Relaxed structures from a DFT study of the aqueous cleavage of the Si-O bond of Si(OH)F2-OSiH3 (a cluster model of SiO2) by water (helped by HF); 3 further explicit waters

They can include metastable forms and fragments. Learned potentials proposed many of the starting structures.

The reactants' complex (3 F, 13 H, 6 O and 2 Si atoms, singlet), relaxed in B3LYP-D4 in a continuum of water:
24
pbc="F F F"
O 0.382 0.102 2.046
Si 0.125 1.477 1.265
F -0.145 2.663 2.304
F 1.495 1.909 0.553
O -1.037 1.441 0.188
Si -2.392 1.321 -0.747
O -1.433 -1.706 1.822
F -1.272 -1.842 -0.842
O 1.271 1.179 -2.34
O 0.972 -1.345 -1.41
O 2.361 -1.54 0.894
H -0.329 -0.63 2.015
H -3.016 2.663 -0.81
H -3.328 0.36 -0.126
H -1.999 0.883 -2.101
H -1.178 -2.558 2.211
H -1.432 -1.849 0.845
H -0.258 -1.597 -1.1
H 1.606 1.722 -1.608
H 1.949 1.246 -3.031
H 1.081 -0.418 -1.753
H 1.536 -1.412 -0.591
H 1.805 -0.943 1.437
H 3.238 -1.127 0.879

The products' complex (3 F, 13 H, 6 O and 2 Si atoms, singlet), relaxed in B3LYP-D4 in a continuum of water:
24
pbc="F F F"
O 0.08 -2.131 -0.121
Si -0.791 -2.077 -1.471
F 0.26 -1.881 -2.665
F -1.48 -3.488 -1.781
O -1.202 1.372 -0.61
Si -0.112 2.308 -1.447
O -1.961 -0.981 -1.524
F -0.75 1.065 1.911
O -0.999 -1.56 2.145
O 1.625 1.106 1.95
O 2.36 -0.578 0.186
H -0.37 -1.952 0.778
H 1.182 1.597 -1.608
H -0.71 2.556 -2.777
H 0.121 3.586 -0.731
H -1.752 -0.062 -1.187
H 1.588 -1.172 0.034
H -1.067 1.259 0.375
H -1.004 -0.57 2.123
H -1.929 -1.826 2.209
H 0.525 1.116 1.948
H 1.944 0.442 1.22
H 2.495 -0.12 -0.659
H 1.945 1.991 1.701

An intermediate (3 F, 13 H, 6 O and 2 Si atoms, singlet), relaxed in B3LYP-D4 in a continuum of water:
24
pbc="F F F"
O -0.563 1.596 1.306
Si 1.019 1.097 1.081
F 2.052 0.983 2.347
F 1.535 2.712 0.843
O 1.564 0.653 -0.433
Si 2.354 1.518 -1.613
O -1.416 -2.298 1.954
F 0.528 -0.506 1.382
O 0.528 -1.749 -1.41
O -2.521 0.61 -0.338
O -1.879 -1.85 -0.545
H -0.675 2.558 1.261
H 3.654 2.027 -1.122
H 2.587 0.561 -2.721
H 1.52 2.638 -2.106
H -0.654 -1.68 1.964
H -1.049 -3.166 2.184
H -1.758 -2.14 0.426
H 0.61 -1.664 -2.372
H 0.918 -0.923 -1.036
H -1.855 0.979 0.296
H -3.384 0.737 0.086
H -2.187 -0.864 -0.49
H -0.93 -1.827 -0.945

An intermediate (3 F, 13 H, 6 O and 2 Si atoms, singlet), relaxed in B3LYP-D4 in a continuum of water:
24
pbc="F F F"
O 0.447 1.524 0.453
Si 1.516 0.464 -0.26
F 2.483 1.707 -0.876
F 2.754 -0.083 0.649
O 1.215 -0.193 -1.735
Si 1.556 0.167 -3.31
O 0.538 -0.939 0.463
F -2.286 0.274 3.121
O 0.112 -1.013 3.024
O -1.864 -1.372 -0.632
O -2.175 0.958 0.834
H 0.651 2.461 0.312
H 0.875 -0.853 -4.141
H 3.016 0.11 -3.557
H 1.044 1.513 -3.663
H 0.39 -0.955 1.468
H -0.332 -1.15 0.023
H -2.262 0.579 2.118
H 0.777 -0.515 3.524
H -0.737 -0.542 3.178
H -2.324 -2.188 -0.374
H -1.913 -1.341 -1.601
H -2.249 0.146 0.281
H -1.233 1.243 0.699

An intermediate (3 F, 13 H, 6 O and 2 Si atoms, singlet), relaxed in B3LYP-D4 in a continuum of water:
24
pbc="F F F"
O 2.075 -0.663 0.521
Si 1.454 0.661 -0.316
F 0.455 0.967 1.048
F 2.472 0.326 -1.653
O 0.084 0.392 -1.274
Si 0.001 0.249 -2.937
O -2.142 1.434 1.727
F -1.475 -2.482 1.13
O 0.639 -2.16 2.107
O -2.113 -0.37 -0.073
O 2.112 2.188 -0.232
H 2.733 -1.177 0.029
H 0.62 1.419 -3.598
H 0.629 -1.006 -3.405
H -1.447 0.213 -3.248
H -2.531 2.283 1.462
H -1.173 1.546 1.636
H -1.89 -1.241 0.406
H 1.202 -1.563 1.517
H -0.467 -2.322 1.607
H -1.265 -0.077 -0.548
H -2.268 0.348 0.65
H 1.753 2.733 0.483
H 0.545 -1.7 2.959

An intermediate (3 F, 13 H, 6 O and 2 Si atoms, singlet), relaxed in B3LYP-D4 in a continuum of water:
24
pbc="F F F"
O -1.908 -1.705 -1.371
Si -1.59 -0.493 -0.295
F -1.754 -0.766 1.305
F -3.117 0.188 -0.393
O 0.106 -1.351 -0.14
Si 0.676 -2.707 -0.977
O 1.859 1.267 -1.079
F 0.354 1.596 2.935
O -0.849 0.93 -0.692
O -0.911 2.801 1.265
O 1.744 -0.118 1.298
H -2.789 -1.697 -1.774
H -0.138 -3.892 -0.648
H 0.693 -2.44 -2.428
H 2.059 -2.882 -0.477
H 2.301 0.78 -1.793
H 2.099 2.197 -1.218
H 1.272 0.442 1.954
H 0.121 0.954 -0.871
H -0.98 2.179 0.494
H -0.205 2.115 2.253
H -1.823 2.979 1.547
H 0.775 -0.879 0.522
H 2.006 0.502 0.58
